Relaxed structures: Pnnm CaCl2(100) on P63/mmc WSe2(0001)

4 cells of CaCl2(100) on 12 of WSe2(0001), with [010] along [11-20]; the film is strained by +3.5% and +2.0% in the plane and −3.8% along its normal. The learned potential PET-MAD placed the film on the substrate, for up to three pairs of terminations. DFT then relaxed up to 6 Å on each side of the interface, with the rest of the substrate held and the rest of the film rigid, and the same atoms of each slab alone.

The interface (24 Ca, 48 Cl, 96 Se and 48 W atoms), relaxed in r2SCAN+rVV10:
216
Lattice="-6.5986 0 0 0 -17.1438 0 0 0 57.6" pbc="T T F"
Se -4.942 -16.198 6.649
Se -1.643 -16.198 6.649
Se -6.592 -13.341 6.649
Se -3.293 -13.341 6.649
Se -4.942 -10.484 6.649
Se -1.643 -10.484 6.649
Se -6.592 -7.626 6.649
Se -3.293 -7.626 6.649
Se -4.942 -4.769 6.649
Se -1.643 -4.769 6.649
Se -6.592 -1.912 6.649
Se -3.293 -1.912 6.649
W -6.595 -15.246 8.312
W -3.296 -15.246 8.312
W -4.945 -12.388 8.312
W -1.646 -12.388 8.312
W -6.595 -9.531 8.312
W -3.296 -9.531 8.312
W -4.945 -6.674 8.312
W -1.646 -6.674 8.312
W -6.595 -3.816 8.312
W -3.296 -3.816 8.312
W -4.945 -0.959 8.312
W -1.646 -0.959 8.312
Se -4.945 -16.198 9.973
Se -1.646 -16.198 9.973
Se -6.595 -13.341 9.973
Se -3.296 -13.341 9.973
Se -4.945 -10.484 9.973
Se -1.646 -10.484 9.973
Se -6.595 -7.627 9.973
Se -3.296 -7.627 9.973
Se -4.945 -4.769 9.973
Se -1.646 -4.769 9.973
Se -6.595 -1.912 9.973
Se -3.296 -1.912 9.973
Se -3.299 -15.239 13.289
Se 0 -15.239 13.289
Se -4.949 -12.382 13.289
Se -1.65 -12.382 13.289
Se -3.299 -9.524 13.289
Se 0 -9.524 13.289
Se -4.949 -6.667 13.289
Se -1.65 -6.667 13.289
Se -3.299 -3.81 13.289
Se 0 -3.81 13.289
Se -4.949 -0.952 13.289
Se -1.65 -0.952 13.289
W -4.949 -16.191 14.955
W -1.65 -16.191 14.955
W -3.299 -13.334 14.955
W 0 -13.334 14.955
W -4.949 -10.477 14.955
W -1.65 -10.477 14.955
W -3.299 -7.619 14.955
W 0 -7.619 14.955
W -4.949 -4.762 14.955
W -1.65 -4.762 14.955
W -3.299 -1.905 14.955
W 0 -1.905 14.955
Se -3.299 -15.239 16.621
Se 0 -15.239 16.621
Se -4.949 -12.382 16.621
Se -1.65 -12.382 16.621
Se -3.299 -9.524 16.621
Se 0 -9.524 16.621
Se -4.949 -6.667 16.621
Se -1.65 -6.667 16.621
Se -3.299 -3.81 16.621
Se 0 -3.81 16.621
Se -4.949 -0.952 16.621
Se -1.65 -0.952 16.621
Se -4.949 -16.191 19.83
Se -1.65 -16.191 19.83
Se -3.299 -13.334 19.83
Se 0 -13.334 19.83
Se -4.949 -10.477 19.83
Se -1.65 -10.477 19.83
Se -3.299 -7.619 19.83
Se 0 -7.619 19.83
Se -4.949 -4.762 19.83
Se -1.65 -4.762 19.83
Se -3.299 -1.905 19.83
Se 0 -1.905 19.83
W -3.299 -15.239 21.496
W 0 -15.239 21.496
W -4.949 -12.382 21.496
W -1.65 -12.382 21.496
W -3.299 -9.524 21.496
W 0 -9.524 21.496
W -4.949 -6.667 21.496
W -1.65 -6.667 21.496
W -3.299 -3.81 21.496
W 0 -3.81 21.496
W -4.949 -0.952 21.496
W -1.65 -0.952 21.496
Se -4.949 -16.191 23.163
Se -1.65 -16.191 23.163
Se -3.299 -13.334 23.163
Se 0 -13.334 23.163
Se -4.949 -10.477 23.163
Se -1.65 -10.477 23.163
Se -3.299 -7.619 23.163
Se 0 -7.619 23.163
Se -4.949 -4.762 23.163
Se -1.65 -4.762 23.163
Se -3.299 -1.905 23.163
Se 0 -1.905 23.163
Se -3.319 -15.242 26.453
Se -0.019 -15.243 26.454
Se -4.971 -12.379 26.453
Se -1.672 -12.376 26.454
Se -3.321 -9.525 26.462
Se -0.021 -9.526 26.463
Se -4.971 -6.669 26.455
Se -1.672 -6.671 26.456
Se -3.318 -3.807 26.453
Se -0.02 -3.807 26.454
Se -4.968 -0.953 26.461
Se -1.67 -0.955 26.46
W -4.967 -16.19 28.126
W -1.669 -16.192 28.122
W -3.32 -13.335 28.116
W -0.024 -13.336 28.116
W -4.969 -10.478 28.128
W -1.672 -10.477 28.129
W -3.321 -7.62 28.126
W -0.022 -7.619 28.124
W -4.968 -4.759 28.117
W -1.669 -4.764 28.117
W -3.319 -1.906 28.127
W -0.02 -1.905 28.127
Se -3.315 -15.235 29.784
Se -0.021 -15.237 29.787
Se -4.973 -12.392 29.777
Se -1.672 -12.386 29.789
Se -3.322 -9.524 29.797
Se -0.02 -9.524 29.796
Se -4.973 -6.659 29.779
Se -1.672 -6.665 29.791
Se -3.315 -3.816 29.783
Se -0.021 -3.814 29.786
Se -4.969 -0.951 29.793
Se -1.67 -0.952 29.793
Cl -4.629 -15.933 33.076
Cl -4.647 -3.058 33.064
Cl -4.454 -11.624 33.179
Cl -4.448 -7.367 33.188
Ca -5.431 -13.776 34.419
Ca -5.431 -9.497 34.435
Ca -5.433 -5.215 34.418
Ca -5.459 -0.923 34.434
Cl -0.239 -11.643 35.626
Cl -0.242 -7.348 35.622
Cl -0.191 -15.914 35.692
Cl -0.185 -3.076 35.699
Cl -3.371 -0.923 36.136
Cl -3.394 -13.793 36.169
Cl -3.413 -9.495 36.206
Cl -3.393 -5.193 36.167
Ca -2.233 -15.926 37.47
Ca -2.235 -11.64 37.464
Ca -2.236 -7.347 37.463
Ca -2.232 -3.062 37.471
Cl -1.138 -13.78 38.828
Cl -1.138 -9.494 38.828
Cl -1.138 -5.208 38.828
Cl -1.138 -0.922 38.828
Cl -4.44 -15.921 39.085
Cl -4.44 -11.635 39.085
Cl -4.44 -7.349 39.085
Cl -4.44 -3.063 39.085
Ca -5.531 -13.771 40.45
Ca -5.531 -9.485 40.45
Ca -5.531 -5.199 40.45
Ca -5.531 -0.913 40.45
Cl -0.026 -15.91 41.815
Cl -0.026 -11.624 41.815
Cl -0.026 -7.338 41.815
Cl -0.026 -3.052 41.815
Cl -3.322 -13.768 42.068
Cl -3.322 -9.481 42.068
Cl -3.322 -5.196 42.068
Cl -3.322 -0.91 42.068
Ca -2.233 -15.918 43.436
Ca -2.233 -11.632 43.436
Ca -2.233 -7.346 43.436
Ca -2.233 -3.06 43.436
Cl -1.138 -13.78 44.798
Cl -1.138 -9.494 44.798
Cl -1.138 -5.208 44.798
Cl -1.138 -0.922 44.798
Cl -4.44 -15.921 45.054
Cl -4.44 -11.635 45.054
Cl -4.44 -7.349 45.054
Cl -4.44 -3.063 45.054
Ca -5.521 -13.778 46.418
Ca -5.521 -9.492 46.418
Ca -5.521 -5.206 46.418
Ca -5.521 -0.92 46.418
Cl -6.575 -15.922 47.84
Cl -6.575 -11.636 47.84
Cl -6.575 -7.35 47.84
Cl -6.575 -3.064 47.84
Cl -3.363 -13.778 48.061
Cl -3.363 -9.492 48.061
Cl -3.363 -5.206 48.061
Cl -3.363 -0.92 48.061
Ca -2.157 -15.921 49.455
Ca -2.157 -11.635 49.455
Ca -2.157 -7.349 49.455
Ca -2.157 -3.063 49.455
Cl -1.567 -13.78 50.941
Cl -1.567 -9.494 50.941
Cl -1.567 -5.208 50.941
Cl -1.567 -0.922 50.941

The strained slab of Pnnm CaCl2(100) alone (24 Ca and 48 Cl atoms), relaxed in r2SCAN+rVV10:
72
Lattice="-6.5986 0 0 0 -17.1438 0 0 0 32" pbc="T T F"
Cl -4.81 -15.922 7.046
Cl -4.804 -11.636 7.05
Cl -4.815 -7.349 7.046
Cl -4.813 -3.063 7.046
Ca -5.448 -13.779 8.496
Ca -5.448 -9.492 8.497
Ca -5.448 -5.206 8.498
Ca -5.448 -0.92 8.497
Cl -0.067 -15.921 9.886
Cl -0.068 -11.636 9.884
Cl -0.063 -7.349 9.889
Cl -0.063 -3.062 9.89
Cl -3.282 -13.778 10.118
Cl -3.28 -9.491 10.117
Cl -3.278 -5.206 10.114
Cl -3.279 -0.92 10.115
Ca -2.218 -15.921 11.526
Ca -2.217 -11.635 11.525
Ca -2.217 -7.349 11.525
Ca -2.217 -3.063 11.526
Cl -1.13 -13.778 12.886
Cl -1.13 -9.492 12.886
Cl -1.13 -5.206 12.886
Cl -1.13 -0.92 12.886
Cl -4.432 -15.919 13.143
Cl -4.432 -11.633 13.143
Cl -4.432 -7.347 13.143
Cl -4.432 -3.061 13.143
Ca -5.523 -13.769 14.509
Ca -5.523 -9.483 14.509
Ca -5.523 -5.197 14.509
Ca -5.523 -0.911 14.509
Cl -0.018 -15.908 15.874
Cl -0.018 -11.622 15.874
Cl -0.018 -7.336 15.874
Cl -0.018 -3.05 15.874
Cl -3.314 -13.766 16.126
Cl -3.314 -9.48 16.126
Cl -3.314 -5.194 16.126
Cl -3.314 -0.908 16.126
Ca -2.225 -15.916 17.495
Ca -2.225 -11.63 17.495
Ca -2.225 -7.344 17.495
Ca -2.225 -3.058 17.495
Cl -1.13 -13.778 18.856
Cl -1.13 -9.492 18.856
Cl -1.13 -5.206 18.856
Cl -1.13 -0.92 18.856
Cl -4.432 -15.919 19.113
Cl -4.432 -11.633 19.113
Cl -4.432 -7.347 19.113
Cl -4.432 -3.061 19.113
Ca -5.513 -13.776 20.476
Ca -5.513 -9.49 20.476
Ca -5.513 -5.204 20.476
Ca -5.513 -0.918 20.476
Cl -6.567 -15.92 21.899
Cl -6.567 -11.634 21.899
Cl -6.567 -7.348 21.899
Cl -6.567 -3.062 21.899
Cl -3.355 -13.776 22.119
Cl -3.355 -9.49 22.119
Cl -3.355 -5.204 22.119
Cl -3.355 -0.918 22.119
Ca -2.149 -15.919 23.513
Ca -2.149 -11.633 23.513
Ca -2.149 -7.347 23.513
Ca -2.149 -3.061 23.513
Cl -1.559 -13.778 25
Cl -1.559 -9.492 25
Cl -1.559 -5.206 25
Cl -1.559 -0.92 25
